Relaxed structures from a DFT study of these cases:
- O in place of one Ta atom 0.8 Å below the Si-terminated TaSi2(10-12) surface
- O in place of one Ta atom 1.2 Å below the Si-terminated TaSi2(10-12) surface
- O in place of one Ta atom 3.3 Å below the Si-terminated TaSi2(10-12) surface
- O in place of one Ta atom 4.2 Å below the Si-terminated TaSi2(10-12) surface

They can include metastable forms, forms that only their symmetry keeps from distorting, and reference structures, such as a clean host or a free molecule. Many lattices were held, and may come from another functional. Learned potentials proposed many of the starting structures, and made any amorphous part.

A slab (1 O, 52 Si and 23 Ta atoms), relaxed in rev-vdW-DF2 with the first 24 atoms held:
76
Lattice="9.6002 0 0 0 10.607 0 0 0 23.9" pbc="T T F"
Si 1.147 6.573 5.538
Si 5.947 6.573 5.538
Si 3.547 10.157 5.5
Si 8.347 10.157 5.5
Si 2.4 2.47 5.988
Si 7.2 2.47 5.988
Si 3.654 5.536 6.361
Si 8.454 5.536 6.361
Ta 1.2 9.047 6.38
Ta 6 9.047 6.38
Ta 0 1.433 6.81
Ta 4.8 1.433 6.81
Ta 1.2 4.425 7.24
Ta 6 4.425 7.24
Si 3.654 7.937 7.259
Si 8.454 7.937 7.259
Si 2.4 0.395 7.632
Si 7.2 0.395 7.632
Si 3.547 3.315 8.12
Si 8.347 3.315 8.12
Si 1.147 6.899 8.082
Si 5.947 6.899 8.082
Si 0 9.819 8.569
Si 4.8 9.819 8.569
Si 1.252 2.266 8.934
Si 6.056 2.262 8.922
Ta 3.589 5.793 8.976
Ta 8.397 5.79 8.988
Ta 2.394 8.764 9.411
Ta 7.19 8.778 9.407
Ta 3.598 1.162 9.818
Ta 8.399 1.155 9.818
Si 1.253 4.672 9.819
Si 6.048 4.664 9.833
Si 4.796 7.752 10.225
Si 0.005 7.764 10.254
Si 1.141 0.045 10.706
Si 5.928 0.055 10.703
Si 3.559 3.654 10.66
Si 8.328 3.651 10.698
Si 7.157 6.57 11.139
Si 2.377 6.606 11.162
Ta 6.012 2.538 11.529
Ta 1.197 2.553 11.558
Si 3.642 9.632 11.55
Si 8.433 9.643 11.558
Ta 0.007 5.55 11.931
Ta 4.805 5.551 11.97
Si 3.678 1.424 12.411
Si 8.463 1.468 12.423
Ta 5.988 8.521 12.422
Ta 1.133 8.526 12.541
Si 2.422 4.494 12.747
Si 7.24 4.476 12.942
Si 1.155 0.458 13.224
Si 5.964 0.396 13.281
Si 3.463 7.395 13.331
Si 8.269 7.385 13.283
Si 4.832 3.259 13.781
Si 9.535 3.513 13.799
Ta 3.578 9.893 14.112
Ta 8.352 9.925 14.103
Si 1.236 6.276 14.188
Si 5.999 6.436 14.172
Ta 2.416 2.349 14.447
Ta 7.203 2.31 14.571
Ta 3.598 5.212 14.924
Si 6.006 9.044 15.108
Si 1.232 9.613 15.245
Si 0.103 1.277 15.342
Si 4.864 1.174 15.353
Si 9.416 7.756 15.398
Si 1.252 4.311 15.711
Si 5.95 4.473 15.653
Si 4.077 7.69 15.688
O 7.168 3.532 16.231

A slab (1 O, 52 Si and 23 Ta atoms), relaxed in rev-vdW-DF2 with the first 24 atoms held:
76
Lattice="9.6002 0 0 0 10.607 0 0 0 23.9" pbc="T T F"
Si 1.147 6.573 5.538
Si 5.947 6.573 5.538
Si 3.547 10.157 5.5
Si 8.347 10.157 5.5
Si 2.4 2.47 5.988
Si 7.2 2.47 5.988
Si 3.654 5.536 6.361
Si 8.454 5.536 6.361
Ta 1.2 9.047 6.38
Ta 6 9.047 6.38
Ta 0 1.433 6.81
Ta 4.8 1.433 6.81
Ta 1.2 4.425 7.24
Ta 6 4.425 7.24
Si 3.654 7.937 7.259
Si 8.454 7.937 7.259
Si 2.4 0.395 7.632
Si 7.2 0.395 7.632
Si 3.547 3.315 8.12
Si 8.347 3.315 8.12
Si 1.147 6.899 8.082
Si 5.947 6.899 8.082
Si 0 9.819 8.569
Si 4.8 9.819 8.569
Si 1.26 2.275 8.929
Si 6.056 2.273 8.92
Ta 3.59 5.787 8.978
Ta 8.39 5.791 8.995
Ta 2.389 8.763 9.414
Ta 7.187 8.773 9.394
Ta 3.607 1.17 9.816
Ta 8.402 1.17 9.828
Si 1.233 4.682 9.839
Si 6.063 4.677 9.835
Si 4.799 7.747 10.212
Si 9.589 7.739 10.235
Si 1.134 0.061 10.679
Si 5.946 0.054 10.701
Si 3.555 3.654 10.666
Si 8.339 3.667 10.702
Si 2.394 6.576 11.155
Si 7.212 6.6 11.197
Ta 6.014 2.545 11.525
Si 3.667 9.629 11.531
Si 8.446 9.603 11.524
Ta 1.215 2.539 11.569
Ta 4.82 5.539 11.969
Ta 0.024 5.575 12.031
Si 3.677 1.414 12.416
Si 8.45 1.411 12.444
Ta 5.96 8.516 12.406
Ta 1.208 8.552 12.385
Si 2.449 4.482 12.787
Si 7.221 4.468 12.937
Si 1.18 0.406 13.206
Si 5.966 0.378 13.296
Si 3.478 7.396 13.298
Si 8.295 7.393 13.406
Si 9.497 3.475 13.619
Si 4.803 3.232 13.766
Ta 8.377 9.873 14.041
Ta 3.557 9.875 14.1
Si 6.032 6.438 14.174
Si 1.289 6.297 14.311
Ta 2.4 2.266 14.503
Ta 7.219 2.305 14.533
Ta 3.705 5.254 14.907
Si 1.173 8.968 15.037
Si 6.082 9.104 15.113
Si 0.292 0.745 15.449
Si 4.876 1.205 15.356
Si 6.039 4.322 15.578
O 0.963 7.38 15.605
Si 4.194 7.74 15.641
Si 9.405 3.021 15.983
Si 1.683 4.332 16.017

A slab (1 O, 52 Si and 23 Ta atoms), relaxed in rev-vdW-DF2 with the first 24 atoms held:
76
Lattice="9.6002 0 0 0 10.607 0 0 0 23.9" pbc="T T F"
Si 1.147 6.573 5.538
Si 5.947 6.573 5.538
Si 3.547 10.157 5.5
Si 8.347 10.157 5.5
Si 2.4 2.47 5.988
Si 7.2 2.47 5.988
Si 3.654 5.536 6.361
Si 8.454 5.536 6.361
Ta 1.2 9.047 6.38
Ta 6 9.047 6.38
Ta 0 1.433 6.81
Ta 4.8 1.433 6.81
Ta 1.2 4.425 7.24
Ta 6 4.425 7.24
Si 3.654 7.937 7.259
Si 8.454 7.937 7.259
Si 2.4 0.395 7.632
Si 7.2 0.395 7.632
Si 3.547 3.315 8.12
Si 8.347 3.315 8.12
Si 1.147 6.899 8.082
Si 5.947 6.899 8.082
Si 0 9.819 8.569
Si 4.8 9.819 8.569
Si 1.253 2.264 8.926
Si 6.054 2.263 8.92
Ta 3.595 5.787 8.972
Ta 8.384 5.784 8.999
Ta 2.393 8.767 9.417
Ta 7.188 8.768 9.419
Ta 3.603 1.16 9.832
Ta 8.398 1.161 9.815
Si 1.236 4.673 9.82
Si 6.047 4.664 9.835
Si 4.816 7.743 10.234
Si 9.59 7.745 10.213
Si 5.931 0.041 10.717
Si 1.139 0.072 10.703
Si 3.538 3.651 10.66
Si 8.312 3.653 10.697
Si 2.398 6.583 11.13
Si 7.204 6.551 11.222
Ta 1.171 2.546 11.541
Ta 5.987 2.525 11.522
Si 3.658 9.644 11.546
Si 8.44 9.636 11.555
Ta 0.02 5.545 11.973
Ta 4.809 5.536 11.975
Si 8.416 1.39 12.396
Ta 1.205 8.561 12.361
Si 3.595 1.444 12.465
Ta 6.013 8.489 12.493
Si 2.383 4.517 12.734
Si 7.227 4.454 12.965
Si 5.871 0.376 13.296
Si 3.569 7.431 13.259
Si 8.435 7.463 13.262
Si 1.129 0.406 13.379
Si 4.73 3.335 13.614
Si 9.438 3.312 13.661
Si 1.409 6.64 14.095
Ta 3.515 9.884 14.114
Ta 8.324 9.93 14.131
Si 5.86 6.363 14.364
Ta 7.121 2.212 14.477
Ta 2.291 2.436 14.523
Ta 3.533 5.257 14.901
Si 1.095 9 15.032
Si 5.973 9.02 15.158
Si 0.895 4.679 15.328
Si 4.71 1.195 15.353
Si 9.568 1.427 15.357
Si 8.046 6.539 15.462
Si 3.882 7.725 15.682
Si 5.396 3.641 15.863
O 9.061 5.308 16.039

A slab (1 O, 52 Si and 23 Ta atoms), relaxed in rev-vdW-DF2 with the first 24 atoms held:
76
Lattice="9.6002 0 0 0 10.607 0 0 0 23.9" pbc="T T F"
Si 1.147 6.573 5.538
Si 5.947 6.573 5.538
Si 3.547 10.157 5.5
Si 8.347 10.157 5.5
Si 2.4 2.47 5.988
Si 7.2 2.47 5.988
Si 3.654 5.536 6.361
Si 8.454 5.536 6.361
Ta 1.2 9.047 6.38
Ta 6 9.047 6.38
Ta 0 1.433 6.81
Ta 4.8 1.433 6.81
Ta 1.2 4.425 7.24
Ta 6 4.425 7.24
Si 3.654 7.937 7.259
Si 8.454 7.937 7.259
Si 2.4 0.395 7.632
Si 7.2 0.395 7.632
Si 3.547 3.315 8.12
Si 8.347 3.315 8.12
Si 1.147 6.899 8.082
Si 5.947 6.899 8.082
Si 0 9.819 8.569
Si 4.8 9.819 8.569
Si 1.248 2.265 8.933
Si 6.054 2.258 8.911
Ta 3.585 5.789 8.973
Ta 8.387 5.791 8.974
Ta 2.389 8.772 9.413
Ta 7.192 8.766 9.409
Ta 3.6 1.164 9.824
Ta 8.401 1.159 9.843
Si 1.235 4.68 9.822
Si 6.045 4.672 9.826
Si 4.796 7.749 10.214
Si 9.588 7.743 10.231
Si 5.939 0.044 10.716
Si 1.117 0.051 10.703
Si 8.332 3.638 10.711
Si 3.523 3.663 10.675
Si 2.372 6.577 11.143
Si 7.192 6.551 11.186
Ta 5.992 2.527 11.477
Ta 1.177 2.548 11.559
Si 3.67 9.626 11.575
Si 8.454 9.645 11.562
Ta 9.597 5.541 11.983
Ta 4.797 5.578 11.95
Si 3.649 1.417 12.393
Ta 1.193 8.517 12.424
Ta 5.987 8.525 12.394
Si 8.297 1.489 12.563
Si 2.374 4.526 12.788
Si 7.157 4.476 12.843
Si 1.175 0.38 13.224
Si 3.532 7.434 13.279
Si 8.348 7.4 13.317
Si 6.118 0.429 13.352
Si 4.753 3.349 13.587
Si 9.575 3.264 13.807
Ta 8.434 9.858 14.14
Ta 3.594 9.901 14.176
Si 1.228 6.403 14.311
Si 6.015 6.454 14.277
Ta 2.428 2.317 14.439
Ta 3.661 5.231 14.884
Ta 8.423 5.259 14.941
Si 6.045 8.975 14.993
Si 1.234 8.946 15.076
Si 4.816 1.413 15.231
Si 0.507 0.838 15.472
Si 6.202 3.945 15.592
Si 1.211 4.346 15.728
Si 8.861 7.647 15.736
Si 3.9 7.658 15.682
O 5.905 2.322 16.153

A slab (1 O, 52 Si and 23 Ta atoms), relaxed in rev-vdW-DF2 with the first 24 atoms held:
76
Lattice="9.6002 0 0 0 10.607 0 0 0 23.9" pbc="T T F"
Si 1.147 6.573 5.538
Si 5.947 6.573 5.538
Si 3.547 10.157 5.5
Si 8.347 10.157 5.5
Si 2.4 2.47 5.988
Si 7.2 2.47 5.988
Si 3.654 5.536 6.361
Si 8.454 5.536 6.361
Ta 1.2 9.047 6.38
Ta 6 9.047 6.38
Ta 0 1.433 6.81
Ta 4.8 1.433 6.81
Ta 1.2 4.425 7.24
Ta 6 4.425 7.24
Si 3.654 7.937 7.259
Si 8.454 7.937 7.259
Si 2.4 0.395 7.632
Si 7.2 0.395 7.632
Si 3.547 3.315 8.12
Si 8.347 3.315 8.12
Si 1.147 6.899 8.082
Si 5.947 6.899 8.082
Si 0 9.819 8.569
Si 4.8 9.819 8.569
Si 1.253 2.262 8.929
Si 6.057 2.257 8.911
Ta 3.59 5.788 8.979
Ta 8.387 5.791 8.978
Ta 2.389 8.772 9.419
Ta 7.19 8.767 9.406
Ta 3.606 1.166 9.833
Ta 8.396 1.158 9.843
Si 1.244 4.677 9.817
Si 6.044 4.673 9.822
Si 9.583 7.746 10.226
Si 4.798 7.754 10.217
Si 5.943 0.044 10.725
Si 1.112 0.051 10.701
Si 8.338 3.637 10.706
Si 3.533 3.656 10.679
Si 2.378 6.579 11.14
Si 7.181 6.549 11.181
Ta 1.17 2.547 11.547
Ta 5.992 2.534 11.476
Si 3.673 9.629 11.579
Si 8.443 9.646 11.562
Ta 0.014 5.556 11.959
Ta 4.806 5.565 11.961
Si 3.646 1.424 12.412
Ta 1.189 8.517 12.412
Ta 5.989 8.52 12.407
Si 8.288 1.48 12.562
Si 2.375 4.506 12.791
Si 7.2 4.5 12.799
Si 1.155 0.378 13.215
Si 3.527 7.442 13.27
Si 8.347 7.389 13.325
Si 6.102 0.453 13.39
Si 4.786 3.287 13.641
Si 9.581 3.287 13.769
Ta 8.432 9.847 14.14
Si 5.985 6.44 14.248
Ta 3.587 9.921 14.179
Si 1.211 6.388 14.281
Ta 2.387 2.3 14.441
Ta 3.638 5.226 14.898
Ta 8.337 5.154 15.018
Si 6.05 8.95 15.007
Si 1.227 8.95 15.073
Si 4.808 1.425 15.36
Si 0.468 0.839 15.467
Si 1.217 4.339 15.708
Si 8.89 7.599 15.737
Si 3.827 7.678 15.674
Si 5.521 3.66 15.965
O 7.13 4.102 16.158

A slab (1 O, 52 Si and 23 Ta atoms), relaxed in rev-vdW-DF2 with the first 24 atoms held:
76
Lattice="9.6002 0 0 0 10.607 0 0 0 23.9" pbc="T T F"
Si 1.147 6.573 5.538
Si 5.947 6.573 5.538
Si 3.547 10.157 5.5
Si 8.347 10.157 5.5
Si 2.4 2.47 5.988
Si 7.2 2.47 5.988
Si 3.654 5.536 6.361
Si 8.454 5.536 6.361
Ta 1.2 9.047 6.38
Ta 6 9.047 6.38
Ta 0 1.433 6.81
Ta 4.8 1.433 6.81
Ta 1.2 4.425 7.24
Ta 6 4.425 7.24
Si 3.654 7.937 7.259
Si 8.454 7.937 7.259
Si 2.4 0.395 7.632
Si 7.2 0.395 7.632
Si 3.547 3.315 8.12
Si 8.347 3.315 8.12
Si 1.147 6.899 8.082
Si 5.947 6.899 8.082
Si 0 9.819 8.569
Si 4.8 9.819 8.569
Si 6.047 2.244 8.938
Si 1.249 2.265 8.93
Ta 3.59 5.79 8.967
Ta 8.388 5.786 8.96
Ta 2.404 8.767 9.439
Ta 7.197 8.777 9.389
Ta 3.598 1.153 9.836
Ta 8.403 1.173 9.829
Si 1.222 4.684 9.828
Si 6.054 4.654 9.813
Si 9.57 7.773 10.214
Si 4.879 7.724 10.394
Si 1.131 0.061 10.728
Si 3.518 3.639 10.666
Si 8.348 3.673 10.674
Si 5.926 0.001 10.752
Si 7.087 6.653 11.045
Si 2.368 6.571 11.134
Ta 1.192 2.554 11.542
Ta 6.005 2.529 11.554
Si 3.714 9.619 11.594
Si 8.42 9.65 11.586
Ta 4.743 5.474 11.924
Ta 9.533 5.623 11.985
Si 3.647 1.446 12.429
Si 8.458 1.455 12.425
Ta 1.181 8.548 12.388
Si 2.349 4.53 12.777
Si 7.182 4.537 12.759
Si 1.172 0.393 13.324
Si 3.422 7.421 13.27
Si 8.262 7.48 13.297
Si 5.985 0.32 13.35
O 6.377 7.668 13.463
Si 0.006 3.291 13.797
Si 4.8 3.275 13.784
Ta 3.513 9.926 14.163
Ta 8.431 9.962 14.181
Si 5.998 6.125 14.267
Si 1.174 6.485 14.299
Ta 2.407 2.337 14.49
Ta 7.2 2.336 14.493
Si 6.033 8.939 14.706
Ta 8.405 5.242 14.915
Ta 3.641 5.302 14.875
Si 1.172 8.926 15.05
Si 4.849 1.308 15.323
Si 0.089 1.296 15.352
Si 4.027 7.785 15.622
Si 1.211 4.406 15.679
Si 8.59 7.719 15.684
Si 5.929 4.229 15.813

A slab (1 O, 52 Si and 23 Ta atoms), relaxed in rev-vdW-DF2 with the first 24 atoms held:
76
Lattice="9.6002 0 0 0 10.607 0 0 0 23.9" pbc="T T F"
Si 1.147 6.573 5.538
Si 5.947 6.573 5.538
Si 3.547 10.157 5.5
Si 8.347 10.157 5.5
Si 2.4 2.47 5.988
Si 7.2 2.47 5.988
Si 3.654 5.536 6.361
Si 8.454 5.536 6.361
Ta 1.2 9.047 6.38
Ta 6 9.047 6.38
Ta 0 1.433 6.81
Ta 4.8 1.433 6.81
Ta 1.2 4.425 7.24
Ta 6 4.425 7.24
Si 3.654 7.937 7.259
Si 8.454 7.937 7.259
Si 2.4 0.395 7.632
Si 7.2 0.395 7.632
Si 3.547 3.315 8.12
Si 8.347 3.315 8.12
Si 1.147 6.899 8.082
Si 5.947 6.899 8.082
Si 0 9.819 8.569
Si 4.8 9.819 8.569
Si 1.25 2.27 8.923
Si 6.051 2.258 8.94
Ta 3.601 5.797 8.967
Ta 8.38 5.791 8.991
Ta 2.393 8.76 9.403
Ta 7.206 8.772 9.378
Ta 3.597 1.17 9.822
Ta 8.409 1.166 9.821
Si 1.245 4.677 9.825
Si 6.065 4.676 9.835
Si 9.57 7.76 10.231
Si 4.875 7.756 10.406
Si 1.129 0.048 10.71
Si 3.55 3.649 10.672
Si 8.352 3.655 10.677
Si 5.926 10.603 10.713
Si 2.382 6.567 11.126
Si 7.086 6.718 11.167
Ta 1.218 2.537 11.533
Si 3.629 9.66 11.506
Ta 6.024 2.497 11.565
Si 8.411 9.639 11.582
Ta 4.779 5.509 11.96
Ta 9.567 5.574 11.972
Si 3.698 1.423 12.417
Si 8.52 1.421 12.422
Ta 1.205 8.521 12.41
Si 2.37 4.503 12.773
Si 7.204 4.469 12.774
Si 6.136 0.282 13.237
Si 1.192 0.387 13.272
Si 3.401 7.314 13.312
Si 8.311 7.439 13.332
O 5.454 9.282 13.487
Si 0.005 3.246 13.817
Si 4.824 3.263 13.802
Ta 3.52 9.869 14.134
Si 5.983 6.229 14.24
Ta 8.509 9.889 14.172
Si 1.195 6.403 14.261
Ta 2.419 2.311 14.468
Ta 7.21 2.256 14.475
Si 6.345 8.554 14.815
Ta 3.601 5.208 14.925
Ta 8.416 5.224 14.906
Si 1.242 8.915 15.111
Si 4.836 1.247 15.233
Si 0.179 1.214 15.364
Si 1.194 4.344 15.699
Si 5.99 4.284 15.747
Si 4.073 7.651 15.659
Si 8.997 7.599 15.771

A slab (1 O, 52 Si and 23 Ta atoms), relaxed in rev-vdW-DF2 with the first 24 atoms held:
76
Lattice="9.6002 0 0 0 10.607 0 0 0 23.9" pbc="T T F"
Si 1.147 6.573 5.538
Si 5.947 6.573 5.538
Si 3.547 10.157 5.5
Si 8.347 10.157 5.5
Si 2.4 2.47 5.988
Si 7.2 2.47 5.988
Si 3.654 5.536 6.361
Si 8.454 5.536 6.361
Ta 1.2 9.047 6.38
Ta 6 9.047 6.38
Ta 0 1.433 6.81
Ta 4.8 1.433 6.81
Ta 1.2 4.425 7.24
Ta 6 4.425 7.24
Si 3.654 7.937 7.259
Si 8.454 7.937 7.259
Si 2.4 0.395 7.632
Si 7.2 0.395 7.632
Si 3.547 3.315 8.12
Si 8.347 3.315 8.12
Si 1.147 6.899 8.082
Si 5.947 6.899 8.082
Si 0 9.819 8.569
Si 4.8 9.819 8.569
Si 1.25 2.262 8.933
Ta 3.59 5.795 8.974
Ta 8.386 5.779 8.985
Si 6.014 2.226 9.077
Ta 2.387 8.767 9.405
Ta 7.183 8.775 9.413
Ta 8.423 1.135 9.821
Ta 3.597 1.165 9.829
Si 1.243 4.663 9.828
Si 6.054 4.652 9.82
Si 4.806 7.767 10.202
Si 9.581 7.753 10.221
Si 3.485 3.673 10.625
Si 1.147 0.054 10.724
Si 5.982 0.223 10.738
Si 8.289 3.609 10.653
Si 7.182 6.535 11.171
Si 2.363 6.565 11.153
Si 3.658 9.619 11.541
Si 8.45 9.647 11.544
Ta 1.185 2.55 11.553
Ta 9.586 5.508 11.987
Ta 4.762 5.627 11.954
Si 3.644 1.378 12.389
Ta 1.175 8.504 12.412
Ta 5.991 8.539 12.395
Si 8.447 1.458 12.47
O 5.613 3.728 12.536
Si 7.31 4.046 12.834
Si 2.438 4.488 12.798
Si 1.191 0.366 13.3
Si 3.506 7.428 13.279
Si 8.322 7.39 13.272
Si 6.015 0.39 13.381
Si 0.081 3.23 13.865
Si 4.895 3.204 14.06
Ta 3.592 9.874 14.122
Ta 8.414 9.853 14.117
Si 1.203 6.436 14.285
Si 5.997 6.47 14.32
Ta 2.501 2.307 14.458
Ta 7.345 2.189 14.759
Ta 8.418 5.24 14.873
Ta 3.628 5.276 14.951
Si 6.055 8.92 15.033
Si 1.224 8.947 15.065
Si 0.169 1.217 15.374
Si 4.915 1.175 15.43
Si 1.23 4.373 15.697
Si 3.92 7.712 15.674
Si 8.823 7.657 15.669
Si 6.05 4.422 15.754
